Relaxed surfaces of Te5In2Bi2 (P-3m1)

Miller indices refer to the conventional cell with roughly a = 4.3 Å, c = 17.3 Å. A slab's termination, or an adsorbate's site, needn't be the most stable one. Unless it was free, the lattice is the bulk crystal's, which may come from another functional.

A (0001) slab (2 Bi, 2 In and 5 Te atoms), relaxed in r2SCAN+rVV10:
9
Lattice="4.4116 0 0 -2.2058 3.8206 0 0 0 28.994" pbc="T T F"
Te 2.206 1.274 7.219
Bi 0 0 8.903
Te 0 2.547 10.973
In 2.206 1.274 12.746
Te 0 0 14.497
In 0 2.547 16.248
Te 2.206 1.274 18.021
Bi 0 0 20.091
Te 0 2.547 21.775
